Relaxed structures: Fm-3m SnTe(100) on P4/nmm BaZrN2(001)

4 cells of SnTe(100) on 5 of BaZrN2(001), with [01-1] along [120]; the film is strained by +3.9% and +3.9% in the plane and −0.7% along its normal. The learned potential PET-MAD placed the film on the substrate, for up to three pairs of terminations. DFT then relaxed up to 6 Å on each side of the interface, with the rest of the substrate held and the rest of the film rigid, and the same atoms of each slab alone.

The interface (30 Ba, 60 N, 28 Sn, 28 Te and 30 Zr atoms), relaxed in r2SCAN+rVV10:
176
Lattice="4.1627 8.3253 0 -8.3253 4.1627 0 0 0 60.48" pbc="T T F"
Ba -4.155 2.078 7.632
Ba 0.007 2.078 7.632
Ba -4.155 6.241 7.632
Ba 0.008 6.241 7.632
Ba -4.155 10.404 7.632
N -6.248 4.157 7.98
N -2.086 4.157 7.98
N 2.077 4.157 7.98
N -2.085 8.32 7.98
N 2.077 8.32 7.98
Zr -6.243 4.161 9.956
Zr -2.081 4.161 9.956
Zr -6.243 8.323 9.956
Zr -2.081 8.323 9.956
Zr 2.082 8.323 9.956
N -2.082 2.079 10.693
N -4.16 4.159 10.69
N 0.002 4.159 10.69
N -6.244 6.242 10.693
N -2.082 6.242 10.693
N 2.081 6.242 10.693
N -4.16 8.322 10.69
N 0.002 8.322 10.69
N -2.082 10.404 10.693
N -4.16 12.485 10.69
Zr -4.163 2.081 11.413
Zr 0 2.081 11.413
Zr -4.163 6.244 11.413
Zr 0 6.244 11.413
Zr -4.163 10.406 11.413
N -4.163 2.081 13.403
N 0 2.081 13.403
N -4.163 6.244 13.403
N 0 6.244 13.403
N -4.163 10.407 13.403
Ba -6.244 4.163 13.586
Ba -2.081 4.163 13.586
Ba 2.081 4.163 13.586
Ba -2.081 8.325 13.586
Ba 2.081 8.325 13.586
Ba -4.163 2.081 16.131
Ba 0 2.081 16.131
Ba -4.163 6.244 16.131
Ba 0 6.244 16.131
Ba -4.163 10.407 16.131
N -6.244 4.163 16.313
N -2.081 4.163 16.313
N 2.081 4.163 16.313
N -2.081 8.325 16.313
N 2.081 8.325 16.313
Zr -6.244 4.163 18.305
Zr -2.081 4.163 18.305
Zr 2.081 4.163 18.305
Zr -2.081 8.325 18.305
Zr 2.081 8.325 18.305
N 0 0 19.039
N -2.081 2.081 19.039
N -4.163 4.163 19.039
N 0 4.163 19.039
N -6.244 6.244 19.039
N -2.081 6.244 19.039
N 2.081 6.244 19.039
N -4.163 8.325 19.039
N 0 8.325 19.039
N -2.081 10.407 19.039
Zr -4.163 2.081 19.773
Zr 0 2.081 19.773
Zr -4.163 6.244 19.773
Zr 0 6.244 19.773
Zr -4.163 10.407 19.773
N -4.163 2.081 21.764
N 0 2.081 21.764
N -4.163 6.244 21.764
N 0 6.244 21.764
N -4.163 10.407 21.764
Ba -6.244 4.163 21.947
Ba -2.081 4.163 21.947
Ba 2.081 4.163 21.947
Ba -2.081 8.325 21.947
Ba 2.081 8.325 21.947
Ba -4.163 2.081 24.492
Ba 0 2.081 24.492
Ba -4.163 6.244 24.492
Ba 0 6.244 24.492
Ba -4.163 10.407 24.492
N -6.244 4.163 24.675
N -2.081 4.163 24.675
N 2.081 4.163 24.675
N -2.081 8.325 24.675
N 2.081 8.325 24.675
Zr -6.246 4.17 26.666
Zr -2.071 4.15 26.673
Zr 2.072 4.157 26.664
Zr -2.078 8.316 26.655
Zr 2.09 8.329 26.67
N -4.173 8.313 27.347
N -2.082 10.412 27.329
N 0.007 0.039 27.442
N -4.156 4.165 27.352
N -6.283 6.248 27.431
N -2.078 6.228 27.374
N 2.083 6.242 27.364
N 0.012 8.319 27.362
N -2.035 2.076 27.454
N 0.005 4.118 27.454
Zr -4.173 6.244 28.103
Zr -0.001 6.231 28.115
Zr -4.147 10.4 28.083
Zr -0.002 10.404 28.094
Zr 0.017 2.073 28.228
N -4.131 10.346 30.037
N -0.046 10.419 30.044
N -4.104 6.277 30.066
N 0.021 6.336 30.073
N 0.096 2.017 30.342
Ba 1.896 8.226 30.428
Ba -6.014 8.412 30.396
Ba -6.304 3.849 30.542
Ba -2.359 4.33 30.469
Ba -2.008 8.232 30.49
Sn -0.277 2.269 32.359
Te 0.128 9.676 33.639
Te -4.103 11.954 33.6
Sn -4.767 5.029 33.74
Te -1.939 5.877 33.725
Te -6.035 7.644 33.741
Sn 1.197 6.915 33.817
Sn -2.833 8.809 33.91
Te -5.003 4.596 36.658
Te 1.207 6.652 36.748
Sn 0.322 10.001 36.674
Sn -3.87 12.003 36.657
Te -0.894 2.615 36.796
Sn -1.757 5.535 36.77
Sn -6.087 7.875 36.799
Te -3.033 8.898 36.8
Sn -0.869 2.598 39.959
Sn -5.032 4.68 39.959
Te -1.91 5.72 39.959
Sn 1.212 6.761 39.959
Te -6.072 7.802 39.959
Sn -2.95 8.842 39.959
Te 0.172 9.883 39.959
Te -3.991 11.964 39.959
Te -0.869 2.598 43.107
Te -5.032 4.68 43.107
Sn -1.91 5.72 43.107
Te 1.212 6.761 43.107
Sn -6.072 7.802 43.107
Te -2.95 8.842 43.107
Sn 0.172 9.883 43.107
Sn -3.991 11.964 43.107
Sn -0.869 2.598 46.255
Sn -5.032 4.68 46.255
Te -1.91 5.72 46.255
Sn 1.212 6.761 46.255
Te -6.072 7.802 46.255
Sn -2.95 8.842 46.255
Te 0.172 9.883 46.255
Te -3.991 11.964 46.255
Te -0.963 2.414 49.571
Te -5.125 4.495 49.571
Sn -1.91 5.725 49.614
Te 1.119 6.577 49.571
Sn -6.073 7.807 49.614
Te -3.044 8.658 49.571
Sn 0.171 9.888 49.614
Sn -3.991 11.969 49.614
Sn -0.84 2.682 52.533
Sn -5.003 4.763 52.533
Sn 1.241 6.844 52.533
Sn -2.922 8.926 52.533
Te -2.015 5.502 52.598
Te -6.178 7.583 52.598
Te 0.066 9.664 52.598
Te -4.097 11.746 52.598

The strained slab of Fm-3m SnTe(100) alone (28 Sn and 28 Te atoms), relaxed in r2SCAN+rVV10:
56
Lattice="4.1627 8.3253 0 -8.3253 4.1627 0 0 0 32" pbc="T T F"
Te -1.886 5.762 6.536
Te -5.974 7.62 6.538
Te 0.269 9.702 6.539
Te -3.967 12.007 6.536
Sn -0.478 2.422 6.636
Sn -4.773 4.898 6.637
Sn 1.472 6.981 6.637
Sn -2.56 8.665 6.637
Sn -1.641 5.619 9.529
Sn -5.868 7.899 9.532
Sn 0.375 9.98 9.532
Sn -3.722 11.862 9.529
Te -0.803 2.599 9.586
Te -4.928 4.571 9.588
Te 1.315 6.653 9.588
Te -2.884 8.842 9.586
Sn -0.664 2.6 12.842
Sn -4.826 4.681 12.842
Te -1.704 5.721 12.842
Sn 1.418 6.762 12.842
Te -5.867 7.803 12.842
Sn -2.745 8.844 12.842
Te 0.377 9.884 12.842
Te -3.786 11.966 12.842
Te -0.664 2.6 15.989
Te -4.826 4.681 15.989
Sn -1.704 5.721 15.989
Te 1.418 6.762 15.989
Sn -5.867 7.803 15.989
Te -2.745 8.844 15.989
Sn 0.377 9.884 15.989
Sn -3.786 11.966 15.989
Sn -0.664 2.6 19.137
Sn -4.826 4.681 19.137
Te -1.704 5.721 19.137
Sn 1.418 6.762 19.137
Te -5.867 7.803 19.137
Sn -2.745 8.844 19.137
Te 0.377 9.884 19.137
Te -3.786 11.966 19.137
Te -0.757 2.415 22.453
Te -4.92 4.497 22.453
Sn -1.705 5.726 22.496
Te 1.324 6.578 22.453
Sn -5.867 7.808 22.496
Te -2.839 8.659 22.453
Sn 0.377 9.889 22.496
Sn -3.786 11.97 22.496
Sn -0.635 2.683 25.415
Sn -4.798 4.764 25.415
Sn 1.446 6.845 25.415
Sn -2.716 8.927 25.415
Te -1.81 5.503 25.48
Te -5.973 7.584 25.48
Te 0.271 9.666 25.48
Te -3.891 11.747 25.48
